Relaxed structures from a DFT study of interstitial C near the interface of SiO2 on the polar faces of 4H-SiC

They can include metastable forms and reference structures, such as a clean host or a free molecule. Learned potentials proposed many of the starting structures, and made any amorphous part.

A periodic cell (C92H8O63Si120, charge -2), relaxed in r2SCAN:
283
Lattice="11.0972 0 0 -0.4268 11.089 0 -0.8096 0.6209 25.9901" pbc="T T T"
C 4.124 4.592 0.643
C 3.169 7.581 0.579
C 10.863 0.111 0.749
C 4.959 1.595 0.698
C 10.021 3.048 0.729
C 6.172 6.837 0.712
C 8.293 9.012 0.69
C 2.332 10.54 0.743
C 7.96 1.02 0.766
C 1.918 2.373 0.762
C 7.054 3.878 0.821
C 1.069 5.337 0.832
C 9.249 6.034 0.782
C 0.199 8.275 0.795
C 5.313 9.789 0.773
Si 2.737 5.816 1.199
Si 3.652 2.869 1.281
Si 0.647 3.658 1.279
Si 7.897 7.289 1.313
Si 4.872 8.053 1.303
Si 1.911 8.788 1.309
Si 7.044 10.3 1.261
Si 1.476 0.657 1.361
Si 6.612 2.161 1.385
Si 8.776 4.306 1.372
Si 5.771 5.114 1.359
Si -0.128 6.523 1.4
Si 10.008 9.487 1.352
Si 4.043 11.011 1.365
Si 9.658 1.373 1.465
C 3.64 2.878 3.198
C 0.636 3.594 3.233
C 5.768 5.107 3.246
C 2.815 5.846 3.183
C 7.904 7.304 3.215
C 4.895 8.059 3.208
C 1.927 8.79 3.217
C 10.018 9.517 3.245
C 7.05 10.299 3.186
C 4.05 11.016 3.249
C 1.487 0.656 3.252
C 9.621 1.386 3.314
C 6.611 2.145 3.267
C 8.766 4.35 3.259
C -0.207 6.579 3.295
Si 2.351 4.126 3.808
Si 4.479 6.336 3.848
Si 1.52 7.054 3.841
Si 6.613 8.555 3.811
Si 6.187 0.416 3.857
Si 3.199 1.163 3.856
Si 0.232 1.901 3.893
Si 8.325 2.631 3.882
Si 5.329 3.381 3.861
Si 10.482 4.842 3.866
Si 7.477 5.587 3.856
Si 9.609 7.794 3.87
Si 3.623 9.287 3.854
Si 0.639 10.014 3.857
Si 8.748 10.748 3.874
C 2.358 4.12 5.737
C 6.608 8.56 5.727
C 6.185 0.411 5.756
C 3.199 1.163 5.764
C 0.217 1.891 5.786
C 8.317 2.63 5.771
C 5.33 3.378 5.762
C 10.464 4.846 5.764
C 7.47 5.594 5.754
C 4.484 6.344 5.754
C 1.511 7.072 5.751
C 9.598 7.81 5.768
C 3.624 9.295 5.759
C 0.637 10.023 5.765
C 8.74 10.754 5.768
Si 1.493 0.663 6.39
Si 9.598 1.393 6.374
Si 6.605 2.134 6.373
Si 3.625 2.889 6.38
Si 0.655 3.624 6.367
Si 8.753 4.36 6.365
Si 5.755 5.111 6.364
Si 2.781 5.842 6.372
Si -0.201 6.577 6.355
Si 7.884 7.328 6.356
Si 4.905 8.065 6.369
Si 1.921 8.793 6.379
Si 10.025 9.53 6.384
Si 7.033 10.273 6.382
Si 4.051 11.018 6.383
C -0.203 6.585 8.242
C 7.874 7.336 8.24
C 1.489 0.671 8.288
C 9.589 1.392 8.255
C 6.596 2.127 8.262
C 3.625 2.886 8.285
C 0.654 3.628 8.255
C 8.745 4.359 8.25
C 5.744 5.113 8.251
C 2.772 5.844 8.279
C 4.902 8.071 8.269
C 1.918 8.801 8.276
C 10.022 9.539 8.279
C 7.028 10.281 8.284
C 4.048 11.022 8.286
Si 10.05 3.108 8.845
Si 7.007 3.86 8.837
Si 9.174 6.117 8.823
Si 7.887 0.919 8.912
Si 4.895 1.655 8.933
Si 1.92 2.403 8.915
Si 4.046 4.611 8.91
Si 1.062 5.35 8.899
Si 6.177 6.836 8.887
Si 3.2 7.572 8.907
Si 0.208 8.304 8.894
Si 8.308 9.05 8.901
Si 5.322 9.789 8.919
Si 2.342 10.527 8.909
Si -0.653 11.269 8.903
C 10.053 3.099 10.71
C 6.992 3.854 10.691
C 9.167 6.125 10.677
C 7.884 0.928 10.829
C 1.914 2.416 10.823
C 4.045 4.617 10.819
C 1.056 5.35 10.81
C 6.173 6.838 10.787
C 3.199 7.58 10.814
C 0.198 8.303 10.79
C 8.3 9.054 10.803
C 5.318 9.794 10.827
C 2.333 10.533 10.799
C -0.663 11.28 10.8
C 4.888 1.658 10.865
Si 8.738 4.36 11.106
Si 1.478 0.683 11.405
Si 0.607 3.628 11.442
Si 5.778 5.1 11.388
Si 2.769 5.856 11.436
Si -0.252 6.568 11.394
Si 7.887 7.306 11.392
Si 1.901 8.81 11.414
Si 10.018 9.55 11.401
Si 9.591 1.43 11.456
Si 6.612 2.171 11.454
Si 3.607 2.908 11.491
Si 4.906 8.07 11.46
Si 7.024 10.289 11.451
Si 4.027 11.008 11.476
C 8.739 4.347 12.832
C 1.476 0.689 13.261
C 5.817 5.092 13.269
C 2.784 5.875 13.331
C -0.284 6.543 13.297
C 7.902 7.28 13.289
C 1.877 8.812 13.289
C 10.016 9.568 13.273
C 7.016 10.293 13.347
C 9.584 1.458 13.44
C 6.62 2.189 13.389
C 0.563 3.634 13.384
C 4.918 8.069 13.402
C 4.017 10.994 13.395
C 3.584 2.931 13.451
Si 7.638 5.447 13.807
Si 8.357 2.888 13.893
Si 10.2 4.801 13.852
Si 4.548 6.312 13.909
Si 1.424 7.085 13.885
Si 9.597 7.824 13.856
Si 0.617 10.061 13.89
Si 6.157 0.447 13.981
Si 3.16 1.159 13.961
Si 0.228 1.889 13.986
Si 5.345 3.427 13.965
Si 2.245 4.211 14.001
Si 6.659 8.534 13.972
Si 3.555 9.233 14.028
Si 8.728 10.781 13.953
C 8.726 4.415 15.159
H 1.264 7.166 15.329
O 4.763 6.183 15.536
O 9.535 7.946 15.487
O 0.659 10.243 15.534
O 5.99 0.494 15.59
O 2.949 1.044 15.591
O 0.436 1.702 15.642
O 5.492 3.648 15.595
O 1.964 4.531 15.589
O 6.98 8.557 15.604
O 3.32 8.979 15.643
O 8.728 10.506 15.582
Si 1.517 0.58 16.228
H 8.707 4.457 16.247
Si 8.476 8.995 16.157
Si 5.136 4.936 16.517
Si 2.341 5.171 17.037
H 10.337 1.962 17.104
O 2.428 6.787 17.059
Si 3.063 8.28 17.106
Si 6.133 0.8 17.166
O 7.327 1.864 17.333
O 3.808 4.576 17.359
O 6.191 5.341 17.656
O 8.73 8.907 17.719
O 1.629 0.453 17.824
O 4.771 1.447 17.787
O 4.527 8.206 17.768
O 6.048 10.44 17.825
O 9.891 1.593 17.873
O 2.071 9.147 18.042
O 1.354 4.6 18.152
Si 8.503 2.193 18.412
O 8.567 3.804 18.607
Si 5.544 9.119 18.623
O 8.852 6.456 18.804
Si 1.424 10.345 18.933
Si 8.343 7.978 18.993
O 6.73 8.129 19.078
Si 4.421 2.278 19.158
Si 5.746 5.083 19.243
O 2.892 2.766 19.28
O 5.421 3.507 19.36
Si 1.676 3.813 19.56
Si 8.546 5.071 19.637
O -0.01 10.025 19.577
O 8.09 1.366 19.737
H 4.632 5.931 19.658
O 4.771 9.647 19.916
O 0.336 3.039 19.987
O 7.03 5.326 20.176
O 2.418 10.677 20.184
O 4.798 1.248 20.339
O 9.009 8.61 20.302
O 2.044 4.898 20.736
Si 3.973 10.814 20.673
Si 10.069 9.72 20.808
O 9.492 4.805 20.871
Si 8.663 1.199 21.251
Si -0.422 3.668 21.33
O 0.607 6.675 21.317
O 9.233 10.998 21.302
C 0.875 5.282 21.539
O 9.481 2.499 21.628
O -0.187 9.081 22.033
O 7.327 0.907 22.172
O 4.494 10.645 22.194
Si 0.108 7.585 22.572
O 0.561 3.147 22.694
Si 5.635 11.461 23.035
O 9.781 6.965 23.124
Si 0.998 4.618 23.229
O 1.253 7.687 23.771
O 5.237 1.456 23.86
O 2.347 5.016 24.008
O 8.429 4.473 24.074
Si 9.463 5.787 24.212
O 6.188 10.547 24.235
O 9.575 2.019 24.287
O -0.209 5.027 24.259
O 4.947 6.013 24.313
O 6.713 8.155 24.328
O 3.961 8.275 24.27
O 2.193 10.022 24.267
O 8.739 10.348 24.339
O -0.014 11.382 24.318
O 2.707 1.55 24.392
O 4.401 3.659 24.381
Si 2.387 8.467 24.669
Si 4.161 2.148 24.806
Si 3.723 5.039 24.805
Si 5.289 7.507 24.833
Si 7.352 9.615 24.823
Si 1.486 11.318 24.883
Si 9.6 11.665 24.864
Si 8.647 3.144 25.008
O 7.317 2.158 25.363
O 8.749 6.711 25.352
H 1.074 2.974 25.655
H 6.249 4.49 25.717
H -0.639 8.829 25.69
H 4.463 10.425 25.669

A periodic cell (C92H8O63Si120, charge -1, net moment 1 μB), relaxed in r2SCAN:
283
Lattice="11.0972 0 0 -0.4268 11.089 0 -0.8096 0.6209 25.9901" pbc="T T T"
C 4.105 4.61 0.618
C 3.17 7.614 0.6
C 10.85 0.134 0.744
C 4.946 1.613 0.701
C 10.017 3.072 0.722
C 6.165 6.852 0.706
C 8.287 9.03 0.688
C 7.954 1.042 0.753
C 1.905 2.395 0.766
C 7.047 3.898 0.809
C 1.06 5.357 0.815
C 9.248 6.059 0.763
C 0.196 8.299 0.797
C 5.306 9.809 0.785
C 2.319 10.568 0.751
Si 2.728 5.837 1.199
Si 3.638 2.888 1.284
Si 0.642 3.682 1.288
Si 5.76 5.13 1.349
Si 7.892 7.307 1.309
Si 4.874 8.074 1.321
Si 1.904 8.816 1.324
Si 7.038 10.32 1.265
Si 1.463 0.681 1.371
Si 6.605 2.181 1.38
Si 8.77 4.33 1.363
Si -0.132 6.545 1.4
Si 10.001 9.508 1.357
Si 4.035 11.031 1.377
Si 9.647 1.395 1.465
C 3.634 2.895 3.197
C 0.63 3.613 3.233
C 8.761 4.368 3.249
C 5.759 5.119 3.236
C 2.809 5.862 3.178
C 7.901 7.318 3.21
C 4.894 8.074 3.215
C 1.922 8.808 3.224
C 10.013 9.534 3.245
C 7.048 10.316 3.187
C 1.479 0.673 3.256
C 9.615 1.404 3.31
C 6.608 2.159 3.26
C -0.211 6.595 3.29
C 4.044 11.032 3.255
Si 2.346 4.141 3.812
Si 1.515 7.069 3.844
Si 6.611 8.57 3.816
Si 6.183 0.431 3.86
Si 3.193 1.179 3.862
Si 0.225 1.918 3.898
Si 8.32 2.647 3.88
Si 5.324 3.394 3.861
Si 10.476 4.858 3.868
Si 7.47 5.6 3.853
Si 4.474 6.348 3.85
Si 9.605 7.809 3.871
Si 3.619 9.302 3.863
Si 0.633 10.03 3.864
Si 8.744 10.765 3.878
C 2.355 4.13 5.738
C 6.608 8.57 5.729
C 6.183 0.421 5.758
C 3.196 1.174 5.767
C 0.213 1.903 5.787
C 8.314 2.641 5.769
C 5.328 3.387 5.761
C 10.46 4.856 5.764
C 7.466 5.604 5.751
C 4.481 6.353 5.754
C 1.508 7.081 5.752
C 9.595 7.82 5.767
C 3.622 9.305 5.764
C 0.634 10.034 5.769
C 8.738 10.766 5.769
Si 1.49 0.673 6.395
Si 9.595 1.403 6.377
Si 6.603 2.144 6.375
Si 3.623 2.899 6.384
Si 0.652 3.635 6.371
Si 8.749 4.369 6.367
Si 5.752 5.119 6.366
Si 2.778 5.851 6.376
Si -0.203 6.587 6.359
Si 7.883 7.336 6.359
Si 4.904 8.073 6.373
Si 1.919 8.802 6.383
Si 10.022 9.539 6.389
Si 7.032 10.283 6.386
Si 4.049 11.028 6.388
C -0.203 6.59 8.246
C 7.874 7.341 8.243
C 1.488 0.676 8.291
C 9.588 1.398 8.258
C 6.596 2.133 8.264
C 3.625 2.892 8.288
C 0.654 3.634 8.259
C 8.744 4.364 8.253
C 5.744 5.118 8.253
C 2.772 5.849 8.282
C 4.902 8.074 8.273
C 1.917 8.806 8.28
C 10.021 9.544 8.283
C 7.028 10.286 8.287
C 4.047 11.026 8.29
Si 10.049 3.112 8.849
Si 7.006 3.864 8.842
Si 9.174 6.12 8.827
Si 7.886 0.923 8.917
Si 4.896 1.658 8.935
Si 1.92 2.407 8.918
Si 4.047 4.616 8.914
Si 1.063 5.354 8.903
Si 6.177 6.838 8.892
Si 3.201 7.576 8.911
Si 0.207 8.309 8.898
Si 8.308 9.054 8.905
Si 5.323 9.792 8.924
Si 2.341 10.53 8.912
Si -0.654 11.273 8.907
C 10.055 3.099 10.715
C 6.994 3.853 10.698
C 9.169 6.124 10.681
C 7.886 0.927 10.837
C 1.916 2.415 10.828
C 4.049 4.616 10.824
C 1.06 5.349 10.816
C 6.175 6.835 10.794
C 3.202 7.58 10.819
C 0.2 8.303 10.795
C 8.302 9.053 10.809
C 5.32 9.791 10.834
C 2.333 10.532 10.804
C -0.662 11.28 10.805
C 4.891 1.655 10.867
Si 8.74 4.359 11.112
Si 1.478 0.683 11.41
Si 0.609 3.626 11.446
Si 5.78 5.098 11.397
Si 2.775 5.855 11.441
Si -0.249 6.566 11.395
Si 7.89 7.305 11.395
Si 1.903 8.808 11.418
Si 10.02 9.55 11.405
Si 9.593 1.429 11.461
Si 6.613 2.169 11.46
Si 3.613 2.905 11.49
Si 4.91 8.066 11.466
Si 7.026 10.287 11.457
Si 4.027 11.004 11.476
C 8.743 4.341 12.839
C 1.478 0.684 13.271
C 5.822 5.085 13.285
C 2.794 5.87 13.341
C -0.278 6.536 13.299
C 7.907 7.275 13.295
C 1.882 8.803 13.296
C 10.02 9.563 13.28
C 6.622 2.182 13.403
C 3.593 2.922 13.448
C 0.569 3.628 13.395
C 4.924 8.059 13.414
C 7.019 10.287 13.36
C 4.016 10.985 13.395
C 9.586 1.452 13.451
Si 7.644 5.443 13.813
Si 8.36 2.882 13.9
Si 10.205 4.796 13.856
Si 4.559 6.303 13.932
Si 1.429 7.076 13.889
Si 9.604 7.816 13.854
Si 0.622 10.052 13.893
Si 6.152 0.436 13.983
Si 3.164 1.154 13.961
Si 0.228 1.883 13.997
Si 5.348 3.42 13.976
Si 2.261 4.197 13.989
Si 6.665 8.527 13.979
Si 3.561 9.223 14.031
Si 8.732 10.775 13.962
C 8.732 4.411 15.165
H 1.269 7.149 15.335
O 9.55 7.931 15.487
O 0.675 10.229 15.541
O 5.942 0.462 15.594
O 2.954 1.05 15.596
O 5.481 3.632 15.615
O 2.026 4.492 15.589
O 4.786 6.169 15.569
O 6.99 8.542 15.616
O 8.737 10.492 15.597
O 0.422 1.679 15.663
O 3.34 8.956 15.652
Si 1.527 0.569 16.222
Si 8.49 8.974 16.155
H 8.717 4.456 16.253
Si 5.16 4.92 16.549
Si 2.37 5.145 17.024
H 10.311 1.724 17.126
O 2.433 6.759 17.076
Si 3.072 8.253 17.105
Si 6.111 0.773 17.158
O 7.311 1.855 17.266
O 3.835 4.585 17.419
O 6.24 5.278 17.697
O 8.756 8.851 17.721
O 1.637 0.442 17.827
O 4.775 1.43 17.837
O 4.523 8.186 17.807
O 6.056 10.418 17.824
O 9.855 1.428 17.925
O 2.051 9.11 18.024
O 1.339 4.534 18.097
Si 8.469 2.098 18.371
O 8.67 3.692 18.642
Si 5.569 9.093 18.632
O 8.908 6.365 18.784
Si 1.415 10.309 18.907
Si 8.376 7.894 18.969
O 6.765 8.09 19.081
Si 4.439 2.259 19.21
Si 5.852 5.017 19.294
O 2.928 2.829 19.374
O 5.478 3.454 19.421
Si 1.666 3.829 19.523
Si 8.667 4.985 19.625
O -0.026 10.011 19.561
O 7.921 1.298 19.671
H 4.789 5.901 19.764
O 4.828 9.641 19.942
O 0.378 2.968 19.98
O 7.173 5.196 20.219
O 2.407 10.608 20.165
O 9.108 8.434 20.289
O 4.747 1.212 20.393
O 1.95 5.083 20.566
Si 3.946 10.76 20.682
O 9.734 4.714 20.824
Si 10.044 9.66 20.759
Si 8.46 1.008 21.162
Si -0.577 3.324 21.249
O 9.05 10.85 21.168
O 0.851 6.965 21.361
O 9.351 2.284 21.561
C 1.195 5.667 21.565
O 7.183 0.792 22.125
O -0.223 9.203 22.074
O 4.38 10.57 22.227
O 0.461 3.322 22.512
Si 0.128 7.742 22.643
Si 0.983 4.74 23.126
O 9.823 6.998 23.066
Si 5.517 11.388 23.06
O 5.169 1.429 23.859
O 2.357 4.901 23.924
O 1.234 7.771 23.852
O 8.486 4.497 24.041
O -0.163 5.114 24.193
Si 9.483 5.836 24.192
O 9.608 2.064 24.269
O 4.899 6.047 24.28
O 6.711 8.161 24.322
O 3.961 8.32 24.278
O 2.214 10.086 24.285
O 8.697 10.4 24.319
O 6.134 10.531 24.259
O -0.029 11.396 24.312
O 2.655 1.619 24.399
O 4.442 3.671 24.393
Si 2.409 8.541 24.723
Si 4.133 2.17 24.819
Si 3.709 5.038 24.785
Si 5.279 7.525 24.833
Si 7.334 9.629 24.829
Si 10.012 0.603 24.867
Si 1.468 11.363 24.9
Si 8.659 3.17 25.007
O 7.336 2.165 25.339
O 8.762 6.748 25.325
H 1.063 3.004 25.66
H 6.241 4.505 25.704
H -0.636 8.859 25.692
H 4.451 10.443 25.683

A periodic cell (C92H8O63Si120, charge +2), relaxed in r2SCAN:
283
Lattice="11.0972 0 0 -0.4268 11.089 0 -0.8096 0.6209 25.9901" pbc="T T T"
C 4.113 4.612 0.581
C 3.176 7.623 0.582
C 10.854 0.133 0.726
C 7.954 1.049 0.725
C 4.942 1.623 0.678
C 1.913 2.382 0.745
C 10.014 3.074 0.704
C 6.168 6.86 0.686
C 8.288 9.037 0.672
C 2.324 10.564 0.734
C 7.051 3.897 0.777
C 9.243 6.062 0.761
C 0.2 8.306 0.782
C 5.307 9.82 0.762
C 1.085 5.343 1.034
Si 2.847 5.87 1.202
Si 3.648 2.88 1.278
Si 0.615 3.569 1.311
Si 5.781 5.136 1.333
Si 7.879 7.327 1.306
Si 4.895 8.093 1.314
Si 1.909 8.829 1.328
Si 7.038 10.327 1.255
Si 1.465 0.66 1.367
Si 6.605 2.181 1.365
Si 8.761 4.327 1.361
Si -0.207 6.621 1.44
Si 9.989 9.521 1.355
Si 4.039 11.037 1.369
Si 9.638 1.38 1.457
C 1.479 0.677 3.241
C 6.605 2.164 3.238
C 3.632 2.901 3.178
C 0.632 3.633 3.228
C 8.756 4.373 3.233
C 5.754 5.123 3.21
C 2.774 5.857 3.161
C 7.896 7.325 3.196
C 4.89 8.082 3.196
C 1.921 8.814 3.213
C 10.011 9.54 3.233
C 7.044 10.323 3.17
C 4.043 11.039 3.238
C 9.611 1.408 3.293
C -0.206 6.594 3.301
Si 2.355 4.129 3.825
Si 4.491 6.362 3.838
Si 6.609 8.582 3.817
Si 6.181 0.438 3.859
Si 3.194 1.18 3.862
Si 0.215 1.899 3.896
Si 8.311 2.649 3.879
Si 5.325 3.395 3.857
Si 10.455 4.859 3.882
Si 7.464 5.609 3.852
Si 1.513 7.095 3.862
Si 9.584 7.832 3.879
Si 3.62 9.315 3.865
Si 0.629 10.037 3.87
Si 8.735 10.769 3.88
C 6.18 0.429 5.745
C 5.323 3.393 5.745
C 2.35 4.138 5.728
C 7.458 5.611 5.737
C 4.467 6.358 5.729
C 1.503 7.09 5.746
C 6.602 8.577 5.717
C 3.193 1.183 5.755
C 0.21 1.916 5.771
C 8.308 2.649 5.756
C 10.454 4.865 5.757
C 9.593 7.825 5.759
C 3.617 9.315 5.752
C 0.631 10.043 5.76
C 8.734 10.774 5.759
Si 1.49 0.682 6.397
Si 9.585 1.412 6.379
Si 6.597 2.15 6.377
Si 3.623 2.903 6.388
Si 0.647 3.642 6.379
Si 8.738 4.375 6.371
Si 5.746 5.122 6.363
Si 2.773 5.858 6.384
Si -0.21 6.596 6.37
Si 7.873 7.343 6.362
Si 4.898 8.086 6.372
Si 1.917 8.817 6.391
Si 10.019 9.552 6.394
Si 7.026 10.292 6.39
Si 4.048 11.038 6.391
C 9.584 1.41 8.249
C 8.738 4.376 8.243
C 5.735 5.131 8.241
C -0.208 6.6 8.242
C 7.869 7.352 8.236
C 1.482 0.689 8.281
C 6.59 2.144 8.255
C 3.62 2.903 8.28
C 0.648 3.646 8.252
C 2.766 5.86 8.274
C 4.896 8.083 8.262
C 1.912 8.816 8.274
C 10.016 9.554 8.275
C 7.022 10.297 8.279
C 4.042 11.038 8.282
Si 7 3.874 8.841
Si 9.168 6.132 8.83
Si 7.88 0.934 8.918
Si 4.891 1.669 8.939
Si 1.915 2.418 8.922
Si 10.043 3.124 8.851
Si 4.042 4.626 8.917
Si 1.058 5.365 8.909
Si 6.171 6.85 8.894
Si 3.195 7.587 8.916
Si 0.202 8.321 8.902
Si 8.302 9.066 8.909
Si 5.317 9.803 8.925
Si 2.336 10.542 8.914
Si -0.66 11.285 8.909
C 10.049 3.115 10.71
C 6.986 3.869 10.692
C 9.162 6.14 10.678
C 7.879 0.942 10.829
C 1.909 2.429 10.824
C 4.042 4.63 10.82
C 1.054 5.364 10.814
C 6.168 6.85 10.79
C 3.195 7.592 10.818
C 0.193 8.317 10.791
C 8.295 9.068 10.804
C 5.312 9.804 10.829
C 2.326 10.546 10.799
C -0.668 11.295 10.799
C 4.884 1.669 10.862
Si 8.733 4.375 11.111
Si 1.471 0.697 11.412
Si 5.772 5.114 11.401
Si 2.768 5.868 11.449
Si -0.256 6.582 11.4
Si 7.882 7.321 11.4
Si 1.896 8.822 11.421
Si 10.013 9.565 11.407
Si 9.586 1.445 11.46
Si 6.605 2.184 11.46
Si 3.605 2.92 11.494
Si 0.603 3.642 11.451
Si 4.903 8.08 11.471
Si 7.018 10.302 11.458
Si 4.02 11.018 11.478
C 8.735 4.359 12.837
C 1.471 0.7 13.27
C 5.814 5.103 13.287
C 2.786 5.883 13.349
C -0.285 6.554 13.301
C 7.9 7.294 13.296
C 1.875 8.818 13.296
C 10.013 9.581 13.278
C 9.579 1.472 13.44
C 6.615 2.199 13.398
C 3.585 2.94 13.449
C 0.563 3.645 13.398
C 4.918 8.074 13.417
C 7.011 10.306 13.356
C 4.009 11.001 13.395
Si 7.636 5.462 13.814
Si 8.353 2.898 13.895
Si 10.198 4.814 13.856
Si 4.551 6.319 13.939
Si 1.421 7.092 13.894
Si 9.597 7.835 13.857
Si 0.616 10.068 13.895
Si 6.146 0.455 13.981
Si 3.158 1.171 13.96
Si 0.219 1.899 13.994
Si 5.342 3.436 13.978
Si 2.252 4.212 14.001
Si 6.659 8.547 13.983
Si 3.553 9.238 14.031
Si 8.725 10.797 13.953
C 8.724 4.426 15.16
H 1.265 7.162 15.342
O 9.544 7.96 15.49
O 0.673 10.247 15.544
O 5.935 0.497 15.595
O 2.951 1.073 15.596
O 5.475 3.645 15.62
O 2.014 4.498 15.613
O 4.766 6.178 15.58
O 6.987 8.575 15.62
O 8.733 10.531 15.59
O 0.409 1.694 15.662
O 3.327 8.962 15.652
Si 8.49 9.014 16.147
Si 1.523 0.59 16.214
H 8.71 4.471 16.247
Si 5.157 4.929 16.554
Si 2.378 5.16 17.035
H 10.293 1.686 17.091
O 2.419 6.769 17.111
Si 3.063 8.269 17.103
Si 6.112 0.814 17.153
O 7.322 1.891 17.262
O 3.837 4.593 17.444
O 6.244 5.288 17.702
O 8.763 8.92 17.719
O 1.641 0.482 17.827
O 4.788 1.497 17.849
O 4.513 8.209 17.81
O 6.037 10.463 17.838
O 9.879 1.473 17.94
O 2.042 9.129 18.029
O 1.359 4.551 18.158
Si 8.482 2.136 18.356
Si 5.563 9.119 18.621
O 8.711 3.728 18.654
O 8.944 6.432 18.766
Si 8.376 7.953 18.947
Si 1.426 10.344 18.893
O 6.767 8.116 19.061
Si 4.493 2.292 19.24
Si 5.882 5.054 19.302
O 2.978 2.882 19.484
O 5.514 3.494 19.481
Si 1.669 3.782 19.528
Si 8.694 5.051 19.586
O -0.011 10.05 19.573
O 7.926 1.351 19.669
H 4.82 5.937 19.786
O 4.837 9.642 19.956
O 0.419 2.951 20.095
O 7.217 5.25 20.214
O 2.415 10.644 20.158
O 9.091 8.496 20.289
O 4.786 1.223 20.406
O 1.806 5.157 20.626
Si 10.023 9.73 20.731
Si 3.956 10.773 20.671
O 9.812 4.808 20.781
Si 8.44 1.06 21.158
O 9.076 10.938 21.185
Si -0.634 3.38 21.259
O 0.908 7.017 21.377
O 9.292 2.369 21.589
C 1.203 5.788 21.565
O 7.179 0.817 22.134
O -0.259 9.24 22.073
O 4.362 10.585 22.231
O 0.323 3.536 22.589
Si 0.094 7.828 22.683
O 9.869 6.926 23.016
Si 5.507 11.396 23.047
Si 0.945 4.859 23.249
O 2.405 5.121 23.812
O 5.175 1.431 23.881
O 1.205 7.81 23.865
O 8.58 4.482 24.002
Si 9.484 5.842 24.2
O 3.959 8.257 24.244
O 6.124 10.522 24.243
O 9.655 2.056 24.259
O 4.344 3.668 24.323
O 4.986 6.023 24.277
O 6.742 8.155 24.311
O 2.26 10.095 24.276
O 8.701 10.39 24.302
O -0.023 11.343 24.298
O 2.626 1.624 24.383
O -0.076 5.277 24.455
Si 3.744 5.075 24.743
Si 2.438 8.558 24.709
Si 4.109 2.168 24.797
Si 5.312 7.522 24.811
Si 7.331 9.639 24.811
Si 9.596 11.67 24.849
Si 1.473 11.354 24.884
Si 8.686 3.144 24.982
O 7.36 2.165 25.309
O 8.815 6.77 25.33
H 1.056 2.97 25.64
H 6.251 4.503 25.673
H -0.644 8.875 25.678
H 4.46 10.459 25.66
